Relaxed surfaces of Zn3BeO4 (I-42m)

Miller indices refer to the conventional cell with roughly a = 4.4 Å, c = 8.8 Å. A slab's termination, or an adsorbate's site, needn't be the most stable one. Unless it was free, the lattice is the bulk crystal's, which may come from another functional.

A (102) slab (7 Be, 28 O and 21 Zn atoms), relaxed in r2SCAN+rVV10:
56
Lattice="4.3695 0 0 0 12.2643 0 0 0 23.4882" pbc="T T F"
O 3.222 6.119 7.006
O 3.105 9.408 7.194
O 3.03 12.049 7.217
Zn 2.376 1.505 7.333
O 3.459 3.003 7.282
Zn 2.359 4.508 7.343
Zn 2.373 7.724 7.314
Be 2.363 10.709 7.498
Be 4.369 3.013 8.628
Zn 4.338 6.089 8.623
O 1.182 10.697 8.561
Zn 4.368 12.24 8.615
O 0.958 1.668 8.66
O 0.932 4.385 8.661
Zn 4.359 9.148 8.67
O 1.175 7.602 8.861
O 3.389 3.018 10.016
Zn 2.179 1.458 10.218
Zn 2.157 4.535 10.215
O 3.119 6.238 10.195
Be 2.154 7.589 10.23
O 3.111 8.947 10.24
Zn 2.178 10.665 10.27
O 3.405 12.179 10.377
O 1.194 7.58 11.58
O 0.931 1.266 11.734
Zn 4.339 2.976 11.731
Zn 4.33 6.037 11.744
Be 4.348 12.17 11.744
Zn 4.339 9.098 11.757
O 0.931 10.809 11.755
O 1.194 4.495 11.909
O 3.405 12.16 13.111
Zn 2.178 1.41 13.218
O 3.111 3.128 13.249
Be 2.154 4.485 13.259
O 3.119 5.836 13.293
Zn 2.157 7.54 13.273
Zn 2.179 10.617 13.27
O 3.389 9.057 13.472
O 1.175 4.472 14.627
Zn 4.359 2.926 14.818
O 0.932 7.69 14.828
O 0.958 10.406 14.828
O 1.182 1.378 14.928
Zn 4.338 5.986 14.865
Be 4.369 9.062 14.86
Zn 4.368 12.099 14.873
Be 2.363 1.365 15.99
Zn 2.359 7.567 16.145
Zn 2.373 4.35 16.174
O 3.459 9.071 16.207
Zn 2.376 10.57 16.155
O 3.03 0.026 16.271
O 3.105 2.667 16.294
O 3.222 5.955 16.482

A (110) slab (4 Be, 16 O and 12 Zn atoms), relaxed in r2SCAN+rVV10 with the first 16 atoms held:
32
Lattice="5.2969 0 0 -1.6925 5.0192 0 0 0 24.9419" pbc="T T F"
Be 0 0 10.06
O 1.571 0.542 10.06
Zn 1.802 2.51 10.06
O 3.593 3.357 10.06
O 4.517 0.56 11.417
Zn 2.648 0 11.605
Zn -0.846 2.51 11.605
O 1.022 3.07 11.793
Zn 0 0 13.149
O 1.791 0.847 13.149
Be 1.802 2.51 13.149
O 3.374 3.052 13.149
O 1.022 3.07 14.506
Zn 2.648 0 14.694
Zn -0.846 2.51 14.694
O 4.517 0.56 14.882
O 1.724 0.905 6.982
O 3.298 3.096 6.982
Zn -1.495 4.878 7.148
Be 1.95 2.404 7.266
O 0.985 3.097 8.326
Zn 2.661 0.025 8.462
Zn 4.431 2.49 8.462
O 4.503 0.57 8.722
Be 5.289 0.005 16.277
O 1.569 0.546 16.263
Zn 1.816 2.5 16.257
O 3.588 3.358 16.263
O 4.5 0.573 17.571
Zn -0.684 2.419 17.614
Zn 1.093 4.894 17.614
O 1.011 3.078 17.953

A (103) slab (10 Be, 40 O and 30 Zn atoms), relaxed in r2SCAN+rVV10 with the first 30 atoms held:
80
Lattice="8.1389 0 0 2.3458 8.4182 0 0 0 25.9291" pbc="T T F"
O 4.47 2.294 10.843
O 5.643 6.503 10.843
Zn 6.344 2.768 11.166
Zn 7.517 6.977 11.166
O 7.417 1.197 11.635
O 8.59 5.406 11.635
Zn 1.101 1.961 11.766
Zn 2.274 6.17 11.766
O 2.267 0.364 11.896
O 3.44 4.573 11.896
Zn 3.998 1.154 12.365
Zn 5.171 5.363 12.365
O 6.53 3.988 12.688
O 7.703 8.197 12.688
Be 6.895 0.347 12.965
Be 8.067 4.556 12.965
O 0.951 3.275 13.241
O 2.124 7.484 13.241
Zn 2.825 3.749 13.564
Zn 3.998 7.958 13.564
O 3.898 2.178 14.033
O 5.071 6.387 14.033
Zn 5.722 2.942 14.163
Zn 6.895 7.151 14.163
O 6.887 1.345 14.294
O 8.06 5.554 14.294
Zn 8.618 2.134 14.763
Zn 9.791 6.344 14.763
O 1.838 0.76 15.086
O 3.011 4.969 15.086
Zn 0.962 0.687 6.957
O 2.257 2.114 7.091
O 3.535 7.259 7.078
Zn 3.804 3.022 7.677
Zn 5.264 7.394 7.773
O 5.42 2.07 7.92
O 6.645 6.217 7.97
O 7.98 1.396 8.456
Be 6.798 2.433 8.472
O 9.18 5.633 8.502
Be 8.028 6.616 8.5
Zn 2.862 6.11 8.559
Zn 1.741 1.859 8.962
O 3.887 4.418 9.09
O 2.807 0.227 9.297
Zn 4.617 0.97 9.331
Zn 5.715 5.128 9.313
O 6.971 3.611 9.509
O 8.148 7.847 9.511
Zn 8.731 4.433 9.904
Zn 7.574 0.132 9.95
O 3.108 7.187 10.273
O 1.914 3.074 10.376
Be 3.454 3.606 10.568
Be 4.622 7.767 10.59
Be 3.364 1.311 15.339
Be 4.559 5.568 15.361
O 5.597 4.317 15.554
O 4.364 0.031 15.658
Zn 6.218 0.479 15.965
Zn 7.416 4.83 16.039
O 8.467 3.191 16.417
O 9.754 7.41 16.412
O 3.328 2.336 16.633
Zn 2.162 3.91 16.594
Zn 3.449 8.044 16.617
O 4.642 6.491 16.843
Zn 5.081 3.179 16.949
O 6.443 1.795 17.443
Be 7.973 2.083 17.419
O 7.741 6.074 17.44
Zn 6.396 7.403 17.386
Be 9.249 6.305 17.457
O 0.797 1.041 17.98
O 2.11 5.267 17.984
Zn 2.595 1.328 18.166
Zn 3.973 5.252 18.245
O 4.826 3.676 18.831
O 4.006 0.319 18.86
Zn 5.149 1.788 18.972

A (110) slab (6 Be, 24 O and 18 Zn atoms), relaxed in r2SCAN+rVV10 with the first 16 atoms held:
48
Lattice="5.2969 0 0 -1.6925 5.0192 0 0 0 31.1213" pbc="T T F"
Zn 0 0 13.149
O 1.791 0.847 13.149
Be 1.802 2.51 13.149
O 3.374 3.052 13.149
O 1.022 3.07 14.506
Zn 2.648 0 14.694
Zn -0.846 2.51 14.694
O 4.517 0.56 14.882
Be 0 0 16.239
O 1.571 0.542 16.239
Zn 1.802 2.51 16.239
O 3.593 3.357 16.239
O 4.517 0.56 17.596
Zn 2.648 0 17.784
Zn -0.846 2.51 17.784
O 1.022 3.07 17.972
O 1.718 0.909 6.986
O 3.292 3.101 6.986
Zn -1.501 4.882 7.16
Be 1.947 2.405 7.281
O 0.986 3.095 8.346
Zn 2.662 0.022 8.455
Zn 4.434 2.49 8.455
O 4.499 0.573 8.736
O 1.571 0.547 10.047
O 3.588 3.356 10.047
Be 5.291 0.004 10.079
Zn 1.798 2.512 10.095
O 4.515 0.561 11.429
Zn 2.643 0.007 11.595
Zn 4.442 2.513 11.595
O 1.012 3.077 11.803
O 1.791 0.849 19.327
Be 1.799 2.512 19.33
O 3.372 3.051 19.327
Zn -1.691 5.018 19.322
O 1.021 3.071 20.683
Zn 2.649 0.002 20.863
Zn 4.449 2.509 20.863
O 4.52 0.558 21.041
Be 5.288 0.006 22.443
O 1.568 0.547 22.432
Zn 1.816 2.5 22.432
O 3.587 3.359 22.432
O 4.496 0.575 23.734
Zn -0.683 2.423 23.784
Zn 1.09 4.893 23.784
O 1.011 3.078 24.128

A (102) slab (11 Be, 44 O and 33 Zn atoms), relaxed in r2SCAN+rVV10 with the first 38 atoms held:
88
Lattice="4.3695 0 0 0 12.2643 0 0 0 29.6196" pbc="T T F"
Zn 0 2.971 11.744
Zn 0 6.037 11.744
Zn 0 9.103 11.744
O 0.959 10.812 11.733
Be 0 12.17 11.744
O 0.959 1.263 11.755
O 1.225 4.491 11.92
O 3.41 12.16 13.101
Zn 2.185 1.415 13.277
O 3.144 3.123 13.266
Be 2.185 4.481 13.277
O 3.144 5.838 13.288
Zn 2.185 7.547 13.277
Zn 2.185 10.613 13.277
O 3.41 9.066 13.452
O 1.225 4.471 14.634
Zn 0 2.924 14.81
Zn 0 5.99 14.81
O 0.959 7.699 14.799
Be 0 9.056 14.81
O 0.959 10.413 14.821
Zn 0 12.122 14.81
O 1.225 1.377 14.985
O 3.41 9.046 16.167
O 3.144 0.01 16.332
Be 2.185 1.367 16.343
Zn 2.185 4.433 16.343
Zn 2.185 7.499 16.343
Zn 2.185 10.565 16.343
O 3.144 2.724 16.354
O 3.41 5.953 16.518
O 1.225 1.357 17.7
Zn 0 2.876 17.876
O 0.959 4.585 17.864
Be 0 5.943 17.876
O 0.959 7.3 17.887
Zn 0 9.009 17.876
Zn 0 12.075 17.876
O 3.25 6.115 7.009
O 3.135 9.408 7.183
O 3.062 12.05 7.215
Zn 2.403 1.503 7.347
O 3.487 3.002 7.297
Zn 2.403 7.724 7.309
Zn 2.385 4.506 7.353
Be 2.393 10.709 7.49
Be 0.027 3.012 8.643
Zn 4.365 6.088 8.625
O 1.212 10.696 8.551
Zn 0.029 12.24 8.615
O 0.988 1.668 8.675
O 0.96 4.383 8.672
Zn 0.02 9.146 8.659
O 1.206 7.6 8.856
O 3.418 3.017 10.033
Zn 2.204 1.459 10.239
Zn 2.188 4.535 10.225
O 3.151 6.237 10.2
Be 2.184 7.589 10.227
O 3.142 8.946 10.229
Zn 2.212 10.666 10.257
O 3.433 12.183 10.376
O 1.224 7.583 11.574
O 1.224 10.53 18.046
O 3.433 5.929 19.244
Zn 2.188 1.312 19.395
Zn 2.204 4.389 19.38
Zn 2.212 7.446 19.362
O 3.142 9.166 19.391
Be 2.184 10.523 19.393
O 3.151 11.875 19.419
O 3.418 2.831 19.586
O 1.206 10.512 20.764
O 0.96 1.464 20.947
O 0.988 4.18 20.945
Be 0.027 2.836 20.977
Zn 0.029 5.872 21.005
Zn 0.02 8.966 20.961
Zn 4.365 12.024 20.995
O 1.212 7.416 21.068
Be 2.393 7.403 22.13
Zn 2.385 1.342 22.267
O 3.487 2.846 22.322
Zn 2.403 4.344 22.273
Zn 2.403 10.388 22.31
O 3.062 6.062 22.404
O 3.135 8.704 22.437
O 3.25 11.997 22.611
